Relaxed structures from a DFT study of the reaction SiH3* → SiH2* + H* (decomposition of an adsorbed fragment; the group's H moves to a surface Si atom that is three or more bonds from its site, and its Si atom bonds to a surface Si atom that is bonded to its site) at the two atoms of one dimer (Si-SiH3 and Si-H) on otherwise clean Si(001)-2×1, with one Ge atom just under the site

They can include metastable forms and reference structures, such as a clean host or a free molecule. Learned potentials proposed many of the starting structures, and made any amorphous part.

A slab (GeH36Si112), relaxed in r2SCAN+rVV10 with the first 64 atoms held:
149
Lattice="15.3748 0 0 0 15.3748 0 0 0 25" pbc="T T F"
H 1.922 0.789 6
H 5.766 0.789 6
H 9.609 0.789 6
H 13.453 0.789 6
H 1.922 3.055 6
H 5.766 3.055 6
H 9.609 3.055 6
H 13.453 3.055 6
H 1.922 4.633 6
H 5.766 4.633 6
H 9.609 4.633 6
H 13.453 4.633 6
H 1.922 6.899 6
H 5.766 6.899 6
H 9.609 6.899 6
H 13.453 6.899 6
H 1.922 8.476 6
H 5.766 8.476 6
H 9.609 8.476 6
H 13.453 8.476 6
H 1.922 10.742 6
H 5.766 10.742 6
H 9.609 10.742 6
H 13.453 10.742 6
H 1.922 12.32 6
H 5.766 12.32 6
H 9.609 12.32 6
H 13.453 12.32 6
H 1.922 14.586 6
H 5.766 14.586 6
H 9.609 14.586 6
H 13.453 14.586 6
Si 1.922 1.922 6.968
Si 5.766 1.922 6.968
Si 9.609 1.922 6.968
Si 13.453 1.922 6.968
Si 1.922 5.766 6.968
Si 5.766 5.766 6.968
Si 9.609 5.766 6.968
Si 13.453 5.766 6.968
Si 1.922 9.609 6.968
Si 5.766 9.609 6.968
Si 9.609 9.609 6.968
Si 13.453 9.609 6.968
Si 1.922 13.453 6.968
Si 5.766 13.453 6.968
Si 9.609 13.453 6.968
Si 13.453 13.453 6.968
Si 0 1.922 8.327
Si 3.844 1.922 8.327
Si 7.687 1.922 8.327
Si 11.531 1.922 8.327
Si 0 5.766 8.327
Si 3.844 5.766 8.327
Si 7.687 5.766 8.327
Si 11.531 5.766 8.327
Si 0 9.609 8.327
Si 3.844 9.609 8.327
Si 7.687 9.609 8.327
Si 11.531 9.609 8.327
Si 0 13.453 8.327
Si 3.844 13.453 8.327
Si 7.687 13.453 8.327
Si 11.531 13.453 8.327
Si 3.907 -0.001 9.689
Si 7.67 -0.001 9.696
Si 15.346 -0.001 9.691
Si 3.865 3.845 9.694
Si 7.63 3.849 9.698
Si 15.306 3.843 9.683
Si 11.527 3.85 9.702
Si 3.896 7.681 9.669
Si 7.666 7.682 9.676
Si 11.607 7.676 9.666
Si 15.361 7.685 9.683
Si 3.86 11.537 9.678
Si 7.636 11.533 9.676
Si 11.575 11.545 9.665
Si 15.323 11.535 9.677
Si 11.568 15.367 9.705
Si 1.946 0.001 10.94
Si 1.886 3.841 10.94
Si 1.953 7.686 10.94
Si 9.65 7.657 10.902
Si 1.898 11.531 10.942
Si 9.612 11.564 10.9
Si 9.566 3.871 10.999
Si 9.613 15.355 10.998
Si 13.417 3.841 11.144
Si 5.774 7.669 11.114
Si 13.485 7.683 11.133
Si 5.739 11.544 11.12
Si 13.444 11.544 11.129
Si 5.796 0 11.157
Si 5.744 3.85 11.164
Si 13.465 15.367 11.155
Si 9.72 9.611 12.115
Si 1.916 1.921 12.27
Si 9.596 1.926 12.303
Si 1.903 5.764 12.265
Si 9.559 5.812 12.328
Si 1.947 9.608 12.269
Si 9.595 13.413 12.329
Si 1.915 13.454 12.267
Si 13.448 5.766 12.549
Si 5.753 9.604 12.472
Si 13.495 9.615 12.514
Si 5.766 1.923 12.571
Si 13.444 1.92 12.558
Si 5.739 5.781 12.572
Si 5.761 13.443 12.566
Si 13.431 13.445 12.571
Si 7.878 9.606 13.475
Si 11.453 9.617 13.699
Si 3.729 1.816 13.81
Si 11.422 1.815 13.828
Si 0.1 2.024 13.806
Si 7.788 2.019 13.844
Si 0.097 5.655 13.808
Si 11.415 5.823 13.8
Si 3.71 5.876 13.8
Si 3.768 9.5 13.804
Si 0.126 9.716 13.792
Si 0.1 13.34 13.804
Si 11.391 13.479 13.833
Si 3.728 13.563 13.802
Ge 7.755 5.788 13.95
Si 7.757 13.335 13.888
Si 2.839 3.844 14.542
Si 0.994 7.685 14.534
Si 2.866 11.525 14.532
Si 0.985 15.369 14.54
Si 10.501 3.82 14.574
Si 8.691 15.367 14.587
Si 10.783 7.769 14.985
Si 8.389 7.917 15.017
Si 8.436 11.311 14.992
Si 10.831 11.487 14.972
Si 10.911 15.346 15.232
Si 3.209 -0.001 15.267
Si 0.615 3.839 15.266
Si 8.304 3.829 15.306
Si 3.217 7.69 15.264
Si 0.643 11.524 15.257
H 11.365 7.797 16.359
H 6.132 9.65 16.382
H 11.366 11.415 16.363
Si 7.62 9.638 16.511
H 7.965 9.658 17.961
